Relaxed structures from a DFT study of CH3N(CH2)CH3 adsorbed on Al-terminated Al3Ti(110)

They can include metastable forms and reference structures, such as a clean host or a free molecule. Learned potentials proposed many of the starting structures, and made any amorphous part.

A slab (Al66C3H8NTi18), relaxed in rev-vdW-DF2 with the first 48 atoms held:
96
Lattice="10.842 0 0 -2.7105 12.9145 0 0 0 25" pbc="T T F"
Al 1.355 2.152 6
Al 4.066 2.152 6
Al 6.776 2.152 6
Al 9.487 2.152 6
Al -1.355 6.457 6
Al 1.355 6.457 6
Al 4.066 6.457 6
Al 6.776 6.457 6
Al -1.355 10.762 6
Al 1.355 10.762 6
Al 4.066 10.762 6
Al 6.776 10.762 6
Al 0 0 7.355
Ti 2.711 0 7.355
Al 5.421 0 7.355
Ti 8.132 0 7.355
Ti 0 4.305 7.355
Al 2.71 4.305 7.355
Ti 5.421 4.305 7.355
Al 8.132 4.305 7.355
Al 0 8.61 7.355
Ti 2.711 8.61 7.355
Al 5.421 8.61 7.355
Ti 8.131 8.61 7.355
Al 1.355 2.152 8.71
Al 4.066 2.152 8.71
Al 6.776 2.152 8.71
Al 9.487 2.152 8.71
Al -1.355 6.457 8.71
Al 1.355 6.457 8.71
Al 4.066 6.457 8.71
Al 6.776 6.457 8.71
Al -1.355 10.762 8.71
Al 1.355 10.762 8.71
Al 4.066 10.762 8.71
Al 6.776 10.762 8.71
Ti 0 0 10.066
Al 2.711 0 10.066
Ti 5.421 0 10.066
Al 8.132 0 10.066
Al 0 4.305 10.066
Ti 2.71 4.305 10.066
Al 5.421 4.305 10.066
Ti 8.132 4.305 10.066
Ti 0 8.61 10.066
Al 2.711 8.61 10.066
Ti 5.421 8.61 10.066
Al 8.131 8.61 10.066
Al 1.354 2.157 11.402
Al 4.065 2.161 11.447
Al 6.78 2.154 11.391
Al 9.487 2.152 11.394
Al -1.349 6.459 11.407
Al 1.359 6.451 11.406
Al 4.07 6.457 11.404
Al 6.778 6.459 11.406
Al -1.356 10.763 11.405
Al 1.354 10.765 11.408
Al 4.067 10.759 11.408
Al 6.773 10.759 11.411
Ti -0.004 4.3 12.767
Ti 5.441 4.311 12.753
Ti 2.712 8.596 12.787
Ti 8.131 8.606 12.785
Ti -0.006 12.909 12.753
Ti 5.42 12.91 12.773
Al 2.717 4.245 12.926
Al 8.136 4.317 12.945
Al 0.005 0.004 12.983
Al 5.411 0.014 12.994
Al 0.001 8.602 12.962
Al 5.421 8.601 12.966
Al 6.792 2.169 14.031
Al 9.464 2.163 14.026
Al -1.354 10.755 14.048
Al -1.35 6.447 14.06
Al 1.358 6.442 14.053
Al 4.07 6.424 14.052
Al 6.776 6.446 14.058
Al 1.349 10.762 14.058
Al 4.064 10.756 14.061
Al 6.774 10.758 14.064
Al 1.313 2.158 14.153
Al 4.11 2.151 14.225
H 2.289 0.117 16.139
C 3.327 2.53 16.087
N 1.858 2.186 16.151
H 3.422 3.621 16.214
H 1.184 4.158 16.514
H 0.632 0.532 16.669
C 1.689 0.831 16.721
H 3.848 2.05 16.934
H 0.04 2.878 16.996
C 1.102 3.162 16.97
H 2.027 0.824 17.772
H 1.507 3.186 17.995

A slab (Al66C3H8NTi18), relaxed in rev-vdW-DF2 with the first 48 atoms held:
96
Lattice="10.842 0 0 -2.7105 12.9145 0 0 0 25" pbc="T T F"
Al 1.355 2.152 6
Al 4.066 2.152 6
Al 6.776 2.152 6
Al 9.487 2.152 6
Al -1.355 6.457 6
Al 1.355 6.457 6
Al 4.066 6.457 6
Al 6.776 6.457 6
Al -1.355 10.762 6
Al 1.355 10.762 6
Al 4.066 10.762 6
Al 6.776 10.762 6
Al 0 0 7.355
Ti 2.711 0 7.355
Al 5.421 0 7.355
Ti 8.132 0 7.355
Ti 0 4.305 7.355
Al 2.71 4.305 7.355
Ti 5.421 4.305 7.355
Al 8.132 4.305 7.355
Al 0 8.61 7.355
Ti 2.711 8.61 7.355
Al 5.421 8.61 7.355
Ti 8.131 8.61 7.355
Al 1.355 2.152 8.71
Al 4.066 2.152 8.71
Al 6.776 2.152 8.71
Al 9.487 2.152 8.71
Al -1.355 6.457 8.71
Al 1.355 6.457 8.71
Al 4.066 6.457 8.71
Al 6.776 6.457 8.71
Al -1.355 10.762 8.71
Al 1.355 10.762 8.71
Al 4.066 10.762 8.71
Al 6.776 10.762 8.71
Ti 0 0 10.066
Al 2.711 0 10.066
Ti 5.421 0 10.066
Al 8.132 0 10.066
Al 0 4.305 10.066
Ti 2.71 4.305 10.066
Al 5.421 4.305 10.066
Ti 8.132 4.305 10.066
Ti 0 8.61 10.066
Al 2.711 8.61 10.066
Ti 5.421 8.61 10.066
Al 8.131 8.61 10.066
Al 1.36 2.156 11.407
Al 4.067 2.152 11.401
Al 6.777 2.151 11.408
Al 9.486 2.156 11.406
Al 1.353 6.46 11.408
Al 4.062 6.457 11.402
Al 6.776 6.46 11.406
Al 9.482 6.455 11.411
Al -1.355 10.764 11.394
Al 1.354 10.767 11.4
Al 6.778 10.766 11.39
Al 4.064 10.758 11.45
Ti 2.701 8.594 12.738
Ti 2.703 0.002 12.765
Ti 8.147 0.008 12.765
Ti -0.001 4.308 12.786
Ti 5.421 4.303 12.785
Ti 8.132 8.611 12.772
Al 0.002 0.02 12.944
Al 2.711 4.309 12.962
Al 8.131 4.303 12.964
Al 0.004 8.619 12.98
Al 5.41 8.641 12.966
Al 2.713 12.851 12.956
Al 4.068 2.149 14.042
Al -1.374 10.783 14.026
Al 6.801 10.783 14.031
Al 1.36 2.15 14.059
Al 6.778 2.136 14.056
Al 9.485 2.148 14.06
Al 1.359 6.464 14.058
Al 4.063 6.472 14.053
Al 6.775 6.461 14.059
Al 9.485 6.46 14.065
Al 1.311 10.767 14.142
Al 4.13 10.803 14.224
C 3.344 10.422 16.081
N 1.873 10.762 16.135
H 2.315 12.83 16.149
H 3.439 9.332 16.206
H 1.201 8.788 16.484
H 0.646 12.42 16.639
C 1.7 12.114 16.712
C 1.11 9.783 16.943
H 3.854 10.904 16.934
H 0.047 10.07 16.963
H 2.02 12.111 17.769
H 1.505 9.753 17.972
